Relaxed point defects in Ba2ZrO4 (I4/mmm)

Each is one defect in a periodic cell, named by the atoms that it adds and removes. Nearby atoms may have rearranged, and its site needn't be the most stable one. Unless it was free, the lattice is the bulk crystal's, which may come from another functional.

Co in place of one Zr atom (Ba18CoO36Zr8, charge -1, atomic moments summing to 3.9 μB), loosely relaxed in r2SCAN:
63
Lattice="-6.2947 -6.2947 -6.7371 -6.2947 6.2947 -6.7371 6.2947 -6.2947 -6.7371" pbc="T T T"
O -8.353 -4.233 -15.594
O -4.234 -4.237 -15.593
Ba -2.097 -6.298 -15.46
Ba -6.294 -2.089 -15.46
Ba -2.036 -10.55 -15.413
Ba -2.036 -2.044 -15.413
O -2.103 -8.389 -13.474
O -4.201 -6.298 -13.474
O -6.294 -4.217 -13.476
Zr -4.195 -4.198 -13.475
O -2.104 -4.206 -13.475
O -8.388 -2.108 -13.476
O -4.199 -2.109 -13.476
Zr -8.416 -0.003 -13.475
O -6.294 -0.003 -13.473
Zr -4.171 -0.003 -13.475
O -2.11 -0.003 -13.476
Ba -2.087 -6.297 -11.49
Ba -6.293 -2.097 -11.491
Ba -10.545 -2.04 -11.537
Ba -2.041 -2.04 -11.536
O 0.002 -0.002 -11.504
O 0 -8.395 -11.356
O -4.231 -4.235 -11.357
O 0 -4.197 -11.356
O -8.383 -0.001 -11.356
O -4.206 -0.002 -11.356
O -2.094 -6.299 -8.856
O 2.098 -6.299 -8.857
O -6.292 -2.096 -8.857
O -2.058 -2.07 -8.856
O 2.062 -2.069 -8.857
O -6.293 2.087 -8.857
Ba -4.257 -4.256 -8.677
Ba 0 -4.212 -8.722
Ba -4.196 -0.003 -8.723
Ba 0 -0.003 -8.743
Ba -4.257 4.25 -8.676
O -4.183 -6.297 -6.739
O -6.293 -4.184 -6.737
O -2.093 -4.192 -6.738
O 2.096 -4.192 -6.739
Zr -6.293 -2.126 -6.738
O -4.188 -2.094 -6.737
Zr -2.097 -2.102 -6.738
O 0.002 -2.083 -6.739
Zr 2.101 -2.103 -6.738
O -6.293 -0.003 -6.74
O -2.091 -0.003 -6.737
Zr -6.293 2.12 -6.738
O -4.189 2.088 -6.737
Zr -2.097 2.097 -6.738
O -6.294 4.178 -6.736
Co -6.294 6.292 -6.737
Ba -4.251 -4.26 -4.799
Ba 4.254 -4.261 -4.799
Ba 0.002 -4.203 -4.754
Ba -4.204 -0.003 -4.753
Ba 0.003 -0.003 -4.732
O -2.061 -2.06 -4.62
O 2.065 -2.064 -4.619
O -2.063 2.059 -4.619
O 0.001 -0.004 -1.97

Co in place of one Zr atom (Ba18CoO36Zr8, charge +1, atomic moments summing to 1.9 μB), loosely relaxed in r2SCAN:
63
Lattice="-6.2947 -6.2947 -6.7371 -6.2947 6.2947 -6.7371 6.2947 -6.2947 -6.7371" pbc="T T T"
O -8.358 -4.226 -15.591
O -4.228 -4.228 -15.591
Ba -2.104 -6.297 -15.468
Ba -6.294 -2.119 -15.467
Ba -10.51 -2.076 -15.429
Ba -2.078 -2.075 -15.43
O -2.096 -8.408 -13.475
O -4.209 -6.297 -13.474
O -6.293 -4.214 -13.474
Zr -4.196 -4.2 -13.474
O -2.096 -4.188 -13.476
O -8.41 -2.098 -13.474
O -4.176 -2.099 -13.475
Zr -8.403 -0.002 -13.474
O 0.001 -0.005 -11.68
Ba -2.106 -6.295 -11.482
Ba -6.292 -2.115 -11.482
Ba -2.077 -2.078 -11.52
O 0 -8.43 -11.375
O -8.358 -4.223 -11.359
O -4.229 -4.222 -11.358
O 0.001 -4.169 -11.375
O -8.454 -0.004 -11.378
O -4.132 0 -11.379
O -2.062 -2.078 -8.855
O 2.066 -2.076 -8.854
O -2.156 -6.301 -8.834
O 2.159 -6.3 -8.835
O -6.294 -2.142 -8.837
O -6.292 2.124 -8.838
Ba -4.215 -4.222 -8.693
Ba 0.001 -4.181 -8.731
Ba 4.216 -4.223 -8.695
Ba -4.19 -0.003 -8.731
Ba 0.001 -0.002 -8.714
O -4.324 -6.295 -6.737
O 0.001 -6.297 -6.739
Zr 2.109 -6.297 -6.739
O 4.327 -6.295 -6.738
O -6.294 -4.297 -6.738
O -2.115 -4.201 -6.738
O 2.118 -4.201 -6.738
Zr -6.293 -2.12 -6.738
O -4.196 -2.113 -6.737
Zr -2.096 -2.099 -6.739
O 0.002 -2.084 -6.738
Zr 2.099 -2.099 -6.738
O -6.293 -0.004 -6.737
O -2.083 -0.002 -6.739
Zr -6.293 2.118 -6.738
O -4.196 2.106 -6.739
Zr -2.096 2.094 -6.738
O -6.294 4.285 -6.738
Ba -4.215 -4.221 -4.783
Ba 4.22 -4.221 -4.782
Ba 0.002 -0.002 -4.76
Ba -4.215 4.216 -4.782
Ba 0.001 -4.184 -4.746
Ba -4.184 0 -4.745
O -2.061 -2.074 -4.622
O 2.064 -2.078 -4.621
O 0.002 -0.006 -1.796
Co 0.001 0 0

Co in place of one Zr atom (Ba18CoO36Zr8, charge +3, atomic moments summing to 3.6 μB), loosely relaxed in r2SCAN:
63
Lattice="-6.2947 -6.2947 -6.7371 -6.2947 6.2947 -6.7371 6.2947 -6.2947 -6.7371" pbc="T T T"
O -8.35 -4.224 -15.585
O -4.239 -4.228 -15.584
Ba -6.294 -6.293 -15.458
Ba -2.102 -6.288 -15.472
Ba -6.293 -2.123 -15.472
Ba -2.077 -10.5 -15.434
Ba -2.08 -2.089 -15.436
Zr -4.184 -8.397 -13.475
O -2.096 -8.414 -13.474
O -4.207 -6.298 -13.473
O -6.293 -4.207 -13.475
Zr -4.188 -4.192 -13.474
O -2.095 -4.194 -13.475
O -8.415 -2.094 -13.475
O -4.171 -2.094 -13.476
O -6.294 -0.004 -13.474
O -0.005 -0.014 -11.692
Ba -2.078 -10.502 -11.515
Ba -6.292 -6.292 -11.491
Ba -2.097 -6.288 -11.478
Ba -6.293 -2.128 -11.478
Ba -2.08 -2.088 -11.515
O 0 -8.45 -11.38
O -8.352 -4.226 -11.365
O -4.238 -4.224 -11.365
O 0.003 -4.172 -11.378
O -8.5 -0.007 -11.388
O -4.089 -0.006 -11.389
O -2.209 -6.305 -8.824
O 2.208 -6.302 -8.826
O -6.294 -2.158 -8.832
O -2.036 -2.073 -8.847
O 2.039 -2.075 -8.847
O -6.292 2.116 -8.835
Ba -4.214 -4.207 -8.696
Ba 0.002 -4.173 -8.731
Ba -4.19 0.009 -8.735
Ba -4.212 4.205 -8.697
Co -6.29 -6.284 -6.738
O -4.352 -6.289 -6.737
Zr -2.089 -6.294 -6.738
Zr 2.093 -6.294 -6.739
O 4.348 -6.29 -6.739
O -6.29 -4.311 -6.736
O -2.117 -4.204 -6.738
O 2.119 -4.205 -6.739
Zr -6.293 -2.1 -6.737
O -4.195 -2.117 -6.739
Zr -2.107 -2.104 -6.738
O 0.002 -2.096 -6.738
O -6.293 -0.011 -6.74
O -2.083 -0.003 -6.738
Zr -6.293 2.115 -6.738
O -4.196 2.098 -6.738
Zr -2.103 2.104 -6.738
O -6.292 4.276 -6.739
Ba -4.212 -4.207 -4.778
Ba -4.209 4.207 -4.778
Ba 0.003 -4.169 -4.745
Ba -4.194 0.006 -4.742
O -2.038 -2.067 -4.629
O 2.041 -2.073 -4.627
O -0.005 -0.012 -1.784

Co in place of one Zr atom (Ba18CoO36Zr8, charge -3, atomic moments summing to 2.1 μB), loosely relaxed in r2SCAN:
63
Lattice="-6.2947 -6.2947 -6.7371 -6.2947 6.2947 -6.7371 6.2947 -6.2947 -6.7371" pbc="T T T"
O -8.364 -4.223 -15.586
O -4.221 -4.229 -15.586
Ba -6.294 -2.103 -15.455
Ba -2.094 -6.297 -15.448
Ba -10.626 -1.959 -15.412
Ba -1.965 -1.961 -15.416
O -0.002 -10.44 -13.474
O -2.096 -8.376 -13.477
O -4.164 -6.298 -13.475
Zr -8.407 -4.181 -13.475
O -6.292 -4.166 -13.474
Zr -4.18 -4.183 -13.475
O -2.097 -4.219 -13.476
O -0.002 -2.155 -13.474
O -8.384 -2.104 -13.474
O -4.199 -2.106 -13.475
O -10.438 -0.003 -13.471
Zr -4.165 -0.003 -13.476
O -2.146 -0.003 -13.47
Co -0.011 -0.003 -13.46
Ba -1.963 -10.625 -11.535
Ba -2.1 -6.298 -11.502
Ba -6.293 -2.098 -11.495
Ba -1.963 -1.971 -11.534
O -8.364 -4.223 -11.364
O -4.224 -4.221 -11.363
O 0.001 -8.361 -11.344
O -0.001 -4.231 -11.344
O -8.368 -0.002 -11.342
O -4.221 -0.003 -11.342
O -0.002 -0.004 -11.152
O -2.066 -6.298 -8.871
O 2.073 -6.299 -8.872
O -6.29 -2.082 -8.869
O 2.075 -2.076 -8.85
O -6.293 2.073 -8.868
O -2.067 -2.077 -8.85
Ba -4.331 -4.341 -8.674
Ba 4.329 -4.339 -8.678
Ba 0.002 -4.196 -8.719
Ba -4.201 -0.002 -8.711
Ba 0 -0.003 -8.644
Zr -2.124 -6.297 -6.739
O 0.003 -6.297 -6.74
O -2.088 -4.195 -6.737
O 2.096 -4.195 -6.738
Zr -6.292 -2.131 -6.737
O -4.192 -2.09 -6.739
Zr -2.111 -2.119 -6.739
O 0.003 -2.135 -6.737
Zr 2.116 -2.118 -6.739
O -6.284 -0.003 -6.741
O -2.133 -0.002 -6.741
Zr -6.293 2.125 -6.736
O -4.193 2.086 -6.739
Ba -4.332 -4.333 -4.802
Ba 0.002 -4.202 -4.757
Ba -4.192 -0.002 -4.764
Ba 0 -0.004 -4.835
Ba -4.332 4.325 -4.801
O -2.069 -2.073 -4.628
O 2.075 -2.08 -4.627
O -0.002 -0.003 -2.33

Co in place of one Zr atom (Ba18CoO36Zr8, charge -2, atomic moments summing to 3 μB), loosely relaxed in r2SCAN:
63
Lattice="-6.2947 -6.2947 -6.7371 -6.2947 6.2947 -6.7371 6.2947 -6.2947 -6.7371" pbc="T T T"
O -8.37 -4.217 -15.589
O -4.216 -4.22 -15.587
Ba -2.094 -6.304 -15.451
Ba -6.3 -2.098 -15.453
Ba -6.291 -6.296 -15.434
Ba -2.021 -2.022 -15.429
O -2.096 -8.385 -13.474
O -4.181 -6.3 -13.473
O -6.295 -4.178 -13.474
Zr -4.187 -4.192 -13.471
O -2.102 -4.213 -13.476
O -8.391 -2.1 -13.474
O -4.2 -2.106 -13.476
O -10.451 -0.001 -13.473
O -6.293 -0.003 -13.475
Zr -4.171 -0.005 -13.476
O -2.136 -0.005 -13.476
Ba -1.997 -10.591 -11.531
Ba -2.094 -6.3 -11.497
Ba -6.295 -2.095 -11.494
Ba -10.587 -1.999 -11.532
Ba -2.004 -2.009 -11.533
O -8.371 -4.214 -11.361
O -4.223 -4.22 -11.358
O -0.003 -4.218 -11.352
O 0.008 -8.373 -11.349
O -8.374 0.007 -11.347
O -4.211 -0.004 -11.349
O 0.002 -0.001 -11.267
O -2.079 -6.296 -8.864
O 2.081 -6.307 -8.866
O -6.29 -2.084 -8.861
O -2.07 -2.08 -8.855
O 2.08 -2.085 -8.852
O -6.3 2.074 -8.864
Ba -4.287 -4.293 -8.68
Ba 4.294 -4.303 -8.681
Ba 0.004 -4.204 -8.719
Ba -4.2 0 -8.716
Ba -4.294 4.292 -8.681
Zr -2.122 -6.295 -6.737
O -6.294 -4.169 -6.737
O -2.093 -4.194 -6.737
O 2.099 -4.2 -6.739
Zr -6.291 -2.132 -6.736
O -4.19 -2.087 -6.737
Zr -2.105 -2.109 -6.742
O 0.003 -2.122 -6.739
Zr 2.112 -2.114 -6.738
O -6.293 -0.003 -6.738
O -2.111 -0.001 -6.74
Zr -6.296 2.126 -6.739
O -4.195 2.085 -6.739
Zr -2.109 2.108 -6.738
O -6.293 4.163 -6.739
Co -6.293 6.292 -6.737
Ba -4.272 -4.277 -4.783
Ba 0.008 -4.205 -4.76
Ba -4.196 0.005 -4.762
Ba -0.001 -0.005 -4.778
O -2.075 -2.081 -4.626
O 2.078 -2.085 -4.624
O 0.001 -0.004 -2.208

Co in place of one Zr atom (Ba18CoO36Zr8, atomic moments summing to 1 μB), loosely relaxed in r2SCAN:
63
Lattice="-6.2947 -6.2947 -6.7371 -6.2947 6.2947 -6.7371 6.2947 -6.2947 -6.7371" pbc="T T T"
O -6.29 -6.292 -18.309
O -8.351 -4.236 -15.591
O -4.241 -4.245 -15.589
Ba -2.106 -6.293 -15.457
Ba -6.29 -2.115 -15.46
Ba -10.543 -2.041 -15.426
Ba -2.054 -2.045 -15.426
O -2.092 -8.412 -13.475
O -4.198 -6.298 -13.474
O -6.294 -4.204 -13.476
Zr -4.193 -4.197 -13.475
O -2.092 -4.186 -13.476
O -8.408 -2.097 -13.474
O -4.183 -2.098 -13.476
O -0.001 -2.002 -13.471
O -6.293 -0.002 -13.474
Zr -4.161 -0.005 -13.475
O -1.99 -0.004 -13.473
Ba -2.103 -6.291 -11.492
Ba -6.288 -2.115 -11.489
Ba -10.54 -2.034 -11.521
Ba -2.057 -2.047 -11.52
O -0.005 -8.425 -11.372
O -8.352 -4.235 -11.36
O -4.239 -4.237 -11.361
O 0.006 -4.173 -11.372
O -8.42 -0.006 -11.369
O -4.169 0.003 -11.371
O -2.053 -2.064 -8.851
O 2.059 -2.067 -8.852
O -2.125 -6.306 -8.841
O 2.128 -6.295 -8.843
O -6.298 -2.132 -8.84
Ba 0 -0.004 -8.752
O -6.289 2.12 -8.84
Ba -4.234 -4.25 -8.694
Ba 4.246 -4.265 -8.69
Ba -0.007 -4.184 -8.724
Ba -4.187 -0.009 -8.721
Co -6.293 -6.295 -6.74
O -4.3 -6.294 -6.742
Zr -2.129 -6.296 -6.737
O -6.29 -4.299 -6.744
O -2.11 -4.203 -6.736
O 2.115 -4.203 -6.738
Zr -6.292 -2.134 -6.738
O -4.2 -2.115 -6.736
Zr -2.099 -2.103 -6.737
O 0.002 -2.096 -6.738
Zr 2.102 -2.102 -6.737
O -6.293 -0.003 -6.738
O -2.095 -0.002 -6.739
Zr -6.295 2.132 -6.737
O -4.2 2.11 -6.737
Zr -2.099 2.097 -6.739
Ba -4.24 -4.255 -4.784
Ba 4.252 -4.264 -4.786
Ba -0.003 -4.183 -4.752
Ba -4.186 -0.009 -4.754
Ba 0.001 -0.003 -4.728
O -2.05 -2.057 -4.623
O 2.059 -2.065 -4.622
O 0.001 -0.006 -1.909

Co in place of one Zr atom (Ba18CoO36Zr8, charge +2, atomic moments summing to 2.8 μB), loosely relaxed in r2SCAN:
63
Lattice="-6.2947 -6.2947 -6.7371 -6.2947 6.2947 -6.7371 6.2947 -6.2947 -6.7371" pbc="T T T"
O -4.225 -4.234 -15.587
Ba -2.099 -6.295 -15.468
Ba -6.294 -2.121 -15.468
Ba -2.078 -10.502 -15.438
Ba -2.076 -2.092 -15.438
O -2.096 -8.406 -13.475
O -4.209 -6.298 -13.474
Zr -8.39 -4.197 -13.475
O -6.294 -4.216 -13.474
Zr -4.196 -4.197 -13.474
O -2.096 -4.19 -13.475
O -8.415 -2.096 -13.474
O -4.172 -2.096 -13.476
Zr -8.396 -0.002 -13.474
O 0.001 -0.004 -11.687
Ba -2.074 -10.5 -11.513
Ba -2.101 -6.296 -11.481
Ba -6.292 -2.117 -11.482
Ba -2.076 -2.094 -11.512
O 0 -8.427 -11.377
O -4.226 -4.228 -11.362
O 0.001 -4.171 -11.377
O -8.467 -0.004 -11.382
O -4.119 -0.001 -11.383
O -2.066 -2.073 -8.851
O 2.071 -2.071 -8.851
O -2.068 2.065 -8.851
O -2.17 -6.301 -8.83
O 2.173 -6.299 -8.831
O -6.294 -2.139 -8.835
O -6.292 2.123 -8.836
Ba -4.215 -4.207 -8.7
Ba 0.001 -4.178 -8.731
Ba -4.194 -0.003 -8.732
Ba 0 -0.003 -8.715
Ba -4.217 4.204 -8.699
O -4.327 -6.296 -6.737
O 0.001 -6.297 -6.739
Zr 2.103 -6.297 -6.738
O 4.33 -6.296 -6.738
O -6.294 -4.297 -6.738
O -2.119 -4.204 -6.737
O 2.122 -4.204 -6.738
Zr -6.293 -2.118 -6.738
O -4.196 -2.111 -6.738
Zr -2.095 -2.102 -6.738
O 0.002 -2.084 -6.738
Zr 2.098 -2.102 -6.738
O -6.293 -0.004 -6.737
O -2.084 -0.002 -6.739
Zr -6.293 2.116 -6.738
O -4.196 2.104 -6.739
O -6.294 4.286 -6.738
Ba -4.216 -4.205 -4.775
Ba 0.002 -0.003 -4.76
Ba -4.217 4.201 -4.775
Ba 0.001 -4.181 -4.745
Ba -4.19 -0.002 -4.744
O -2.065 -2.069 -4.626
O 2.069 -2.073 -4.624
O -2.068 2.067 -4.625
O 0.002 -0.005 -1.789
Co 0.001 0 -0.001

K in place of one Ba atom (Ba17KO36Zr9, charge -1), loosely relaxed in r2SCAN:
63
Lattice="-6.2947 -6.2947 -6.7371 -6.2947 6.2947 -6.7371 6.2947 -6.2947 -6.7371" pbc="T T T"
O -4.086 -8.499 -15.591
O -4.087 -4.085 -15.59
Ba -2.101 -2.1 -15.459
Ba -2.096 -6.3 -15.45
Ba -6.294 -2.093 -15.445
Zr 0.001 -8.397 -13.465
O -4.16 -6.295 -13.497
O -6.294 -4.15 -13.484
Zr -4.203 -4.207 -13.505
Zr 0.001 -4.196 -13.466
Zr -8.397 -0.002 -13.461
Zr -4.192 -0.002 -13.463
O -2.092 -8.405 -13.433
O 0 -6.296 -13.445
O -2.092 -4.188 -13.438
O -8.396 -2.092 -13.446
O -4.193 -2.093 -13.441
O -6.295 -0.001 -13.44
Ba -2.113 -6.294 -11.496
Ba -6.298 -2.119 -11.499
Ba -2.08 -2.086 -11.482
O -4.212 -8.374 -11.371
O -4.213 -4.215 -11.37
O -0.003 0 -11.421
O 0 -8.417 -11.344
O -0.001 -4.169 -11.345
O -8.422 0.002 -11.344
O -4.171 0.002 -11.345
O -6.293 -6.292 -8.886
O -2.21 -2.202 -8.854
O -2.206 2.205 -8.854
O -2.066 -6.294 -8.847
O 2.063 -6.295 -8.847
O -6.293 -2.065 -8.846
O -6.296 2.063 -8.848
Ba -4.187 -4.194 -8.722
Ba -0.005 -4.206 -8.711
Ba 4.192 -4.194 -8.726
Ba -4.199 -0.002 -8.711
K 0 0.001 -8.741
Ba -4.193 4.19 -8.721
O -4.193 -6.296 -6.771
O 4.192 -6.295 -6.771
O -6.295 -4.194 -6.765
Zr -2.089 -2.09 -6.769
O 0.001 -2.147 -6.752
Zr 2.09 -2.09 -6.77
O -2.134 -0.001 -6.76
Zr -2.089 2.087 -6.77
O -6.294 4.191 -6.766
O -2.101 -4.203 -6.704
O 2.102 -4.203 -6.709
O -4.202 -2.11 -6.698
O -4.202 2.106 -6.699
Ba 0.002 -4.178 -4.763
Ba -4.18 -0.004 -4.761
Ba -0.003 -0.005 -4.788
Ba -4.213 -4.219 -4.746
Ba 4.212 -4.217 -4.743
Ba -4.211 4.212 -4.747
O -2.089 -2.081 -4.633
O -2.088 2.084 -4.635
Zr 0.001 -0.003 -0.013

K in place of one Ba atom (Ba17KO36Zr9, charge +1), loosely relaxed in r2SCAN:
63
Lattice="-6.2947 -6.2947 -6.7371 -6.2947 6.2947 -6.7371 6.2947 -6.2947 -6.7371" pbc="T T T"
O -4.042 -8.436 -15.638
O -8.439 -4.074 -15.639
O -4.074 -4.095 -15.649
Ba -2.105 -10.398 -15.514
Ba -2.076 -6.265 -15.502
K -6.12 -6.126 -15.46
Ba -10.415 -2.114 -15.506
Ba -6.27 -2.071 -15.49
Ba -2.12 -2.131 -15.538
Zr -4.181 -8.338 -13.557
O -2.056 -8.365 -13.459
O -4.148 -6.261 -13.517
Zr -8.346 -4.179 -13.545
Zr -4.183 -4.178 -13.549
O -2.069 -4.155 -13.497
O -6.261 -4.117 -13.522
O -8.376 -2.056 -13.515
O -4.139 -2.066 -13.509
O 0.023 -10.53 -13.35
O 0.005 -2.008 -13.308
O -10.557 0.03 -13.285
O -2 0.034 -13.243
Ba -6.269 -6.27 -11.612
Ba -2.175 -2.174 -11.567
Ba -2.162 -10.362 -11.533
Ba -2.085 -6.248 -11.518
Ba -10.346 -2.155 -11.536
Ba -6.29 -2.064 -11.533
O -4.168 -8.391 -11.423
O 0.141 -8.323 -11.412
O 0.044 -4.269 -11.396
O -4.155 -4.168 -11.421
O -8.386 -4.084 -11.405
O -8.3 -0.013 -11.385
O -4.286 0.046 -11.395
O -2.067 -2.76 -8.979
O -1.942 -1.275 -9.028
O -2.235 -6.286 -8.857
O 2.278 -6.273 -8.854
O -6.32 -2.214 -8.87
O -6.284 2.258 -8.862
Ba -4.242 -4.215 -8.776
Ba 0.143 -4.242 -8.767
Ba -4.243 0.129 -8.768
Zr -6.288 -6.281 -6.984
O 0.031 -6.268 -6.854
O -4.142 -2.075 -6.923
Zr -2.043 -2.03 -6.859
Zr -2.079 -6.253 -6.758
O 2.157 -4.171 -6.768
Zr -6.262 -2.06 -6.778
O 0.029 -2.109 -6.84
O -6.272 0.03 -6.846
O -4.175 2.16 -6.773
Zr 2.141 -6.271 -6.747
O -2.085 -4.181 -6.706
O -2.085 0.064 -6.662
Zr -6.268 2.138 -6.746
Ba 0.018 -4.155 -4.811
Ba -4.07 -4.052 -4.823
O -2.102 -2.08 -4.759
Ba -4.145 0.038 -4.803
O -0.005 -0.002 -2.193

K in place of one Ba atom (Ba17KO36Zr9, atomic moments summing to 0.3 μB), loosely relaxed in r2SCAN:
63
Lattice="-6.2947 -6.2947 -6.7371 -6.2947 6.2947 -6.7371 6.2947 -6.2947 -6.7371" pbc="T T T"
O -4.02 -8.456 -15.622
O -8.468 -4.053 -15.626
O -4.048 -4.066 -15.632
Ba -2.091 -10.416 -15.505
Ba -2.08 -6.265 -15.501
K -6.137 -6.15 -15.475
Ba -10.425 -2.098 -15.501
Ba -6.269 -2.08 -15.495
Ba -2.104 -2.108 -15.53
Zr -4.175 -8.344 -13.544
O -4.134 -6.262 -13.525
Zr -8.35 -4.177 -13.536
Zr -4.178 -4.175 -13.539
O -2.067 -4.158 -13.475
O -6.261 -4.113 -13.532
O -8.368 -2.055 -13.504
O -4.147 -2.064 -13.491
O 0.027 -10.497 -13.439
O -2.055 -8.367 -13.437
O 0.006 -2.037 -13.414
O -10.51 0.024 -13.408
O -2.034 0.031 -13.358
Ba -6.271 -6.267 -11.608
Ba -2.13 -2.127 -11.555
Ba -2.126 -10.415 -11.521
Ba -2.081 -6.244 -11.519
Ba -10.381 -2.116 -11.526
Ba -6.291 -2.066 -11.532
O -4.207 -8.357 -11.412
O 0.132 -8.337 -11.406
O -4.189 -4.186 -11.412
O 0.051 -4.233 -11.394
O -8.363 -4.102 -11.396
O -8.327 -0.01 -11.385
O -4.249 0.048 -11.395
O -2.072 -2.785 -8.968
O -1.998 -1.302 -8.99
O -6.297 -6.285 -8.906
O -2.156 -6.284 -8.873
O 2.227 -6.276 -8.868
O -6.321 -2.138 -8.878
O -6.29 2.201 -8.873
Ba -4.253 -4.23 -8.773
Ba 0.147 -4.235 -8.766
Ba -4.25 0.133 -8.771
Zr -6.279 -6.276 -6.914
O -4.145 -2.074 -6.907
Zr -2.071 -6.252 -6.767
O 0.035 -6.272 -6.835
Zr 2.136 -6.271 -6.752
O 2.148 -4.172 -6.757
Zr -6.262 -2.062 -6.776
O 0.029 -2.111 -6.85
Zr -2.048 -2.039 -6.84
O -6.273 0.031 -6.821
O -4.179 2.154 -6.759
O -2.076 -4.184 -6.684
O -2.096 0.064 -6.66
Zr -6.272 2.137 -6.75
Ba 0.022 -4.152 -4.81
Ba -4.103 -4.098 -4.811
Ba -4.147 0.029 -4.802
O -2.071 -2.059 -4.744

Cd in place of one Zr atom (Ba18CdO36Zr8), loosely relaxed in r2SCAN:
63
Lattice="-6.2947 -6.2947 -6.7371 -6.2947 6.2947 -6.7371 6.2947 -6.2947 -6.7371" pbc="T T T"
O -4.196 -8.383 -15.595
O -4.193 -4.213 -15.595
Ba -2.104 -6.297 -15.459
Ba -6.292 -2.098 -15.46
Ba -10.492 -2.074 -15.429
Ba -2.096 -2.07 -15.43
O -2.099 -8.384 -13.476
O -4.196 -6.298 -13.475
O -6.294 -4.239 -13.475
Zr -4.196 -4.198 -13.475
O -2.1 -4.212 -13.475
O -8.36 -2.114 -13.476
O -4.227 -2.114 -13.473
O -6.293 -0.002 -13.474
Zr -4.209 -0.003 -13.474
O -2.204 -0.004 -13.472
Ba -2.105 -6.298 -11.491
Ba -10.491 -2.074 -11.522
Ba -6.294 -2.098 -11.491
Ba -2.096 -2.073 -11.52
O -4.195 -8.383 -11.355
O 0.001 -8.373 -11.363
O -4.197 -4.214 -11.354
O -0.003 -4.217 -11.362
O -8.354 -0.003 -11.347
O -4.238 -0.001 -11.345
O 0.004 -0.002 -11.284
O -2.052 -6.299 -8.868
O 2.059 -6.298 -8.865
O -6.291 -2.084 -8.851
O -2.093 -2.089 -8.858
O -2.098 2.083 -8.858
O -6.296 2.072 -8.849
Ba -4.195 -4.226 -8.692
Ba -0.001 -4.203 -8.723
Ba 4.2 -4.229 -8.693
Ba -4.187 -0.001 -8.724
Ba 0.002 -0.004 -8.692
O -4.089 -6.297 -6.742
Zr -2.083 -6.297 -6.739
O -2.065 -4.186 -6.737
O 2.069 -4.186 -6.74
O -6.293 -4.14 -6.736
Zr -6.294 -2.095 -6.739
O -4.193 -2.087 -6.74
Zr -2.096 -2.102 -6.738
O 0.002 -2.062 -6.736
Zr 2.1 -2.103 -6.738
O -6.293 -0.003 -6.737
O -2.096 -0.003 -6.737
Zr -6.293 2.09 -6.735
O -4.194 2.081 -6.736
Zr -2.097 2.097 -6.738
O -6.294 4.135 -6.741
Cd -6.294 6.292 -6.738
Ba -4.197 -4.226 -4.783
Ba 0.004 -4.203 -4.753
Ba 4.198 -4.229 -4.783
Ba -4.186 -0.005 -4.751
Ba 0.002 -0.003 -4.784
O -2.099 -2.09 -4.617
O -2.097 2.087 -4.617
O 0.002 -0.003 -2.193

Cd in place of one Zr atom (Ba18CdO36Zr8, charge -1, atomic moments summing to 0.9 μB), loosely relaxed in r2SCAN:
63
Lattice="-6.2947 -6.2947 -6.7371 -6.2947 6.2947 -6.7371 6.2947 -6.2947 -6.7371" pbc="T T T"
O -6.289 -6.295 -17.959
O -4.191 -8.388 -15.598
O -8.385 -4.203 -15.594
O -4.199 -4.206 -15.595
Ba -6.288 -2.098 -15.456
Ba -2.091 -6.297 -15.449
Ba -10.511 -2.066 -15.427
Ba -2.075 -2.063 -15.431
O -2.102 -8.377 -13.475
O -4.197 -6.295 -13.477
O 0.002 -6.294 -13.47
Zr -8.396 -4.192 -13.475
O -6.292 -4.219 -13.475
Zr -4.189 -4.192 -13.475
O -2.101 -4.211 -13.476
O -8.368 -2.108 -13.479
O -4.216 -2.109 -13.471
O -6.292 -0.001 -13.473
Ba -2.097 -6.293 -11.503
Ba -10.51 -2.07 -11.526
Ba -6.299 -2.097 -11.496
Ba -2.064 -2.065 -11.52
O -4.196 -8.388 -11.358
O 0 -8.358 -11.352
O -8.388 -4.197 -11.354
O -4.201 -4.203 -11.354
O -0.001 -4.22 -11.353
O -8.358 0.003 -11.344
O -4.235 0.004 -11.344
O -6.292 -6.292 -8.994
O -2.048 -6.291 -8.871
O 2.058 -6.293 -8.87
O -6.288 -2.063 -8.86
O -2.099 -2.097 -8.858
O -6.294 2.065 -8.86
Ba -4.215 -4.234 -8.688
Ba 0.003 -4.19 -8.722
Ba 4.222 -4.235 -8.692
Ba -4.195 0.001 -8.714
Ba 0 -0.009 -8.674
Cd -6.293 -6.295 -6.739
O -4.088 -6.292 -6.742
Zr -2.085 -6.296 -6.74
Zr 2.089 -6.296 -6.738
O 4.093 -6.295 -6.738
O -2.068 -4.187 -6.737
O 2.076 -4.187 -6.741
O -6.292 -4.118 -6.739
Zr -6.292 -2.095 -6.736
O -4.189 -2.079 -6.74
Zr -2.099 -2.103 -6.738
O 0.002 -2.074 -6.738
Zr 2.103 -2.104 -6.742
O -2.092 0.001 -6.738
Zr -6.292 2.09 -6.738
O -4.19 2.079 -6.738
O -6.292 4.118 -6.746
Ba -4.217 -4.226 -4.789
Ba 0.006 -4.196 -4.754
Ba 4.221 -4.239 -4.785
Ba -4.189 -0.006 -4.764
Ba 0.002 -0.005 -4.804
O -2.095 -2.095 -4.618
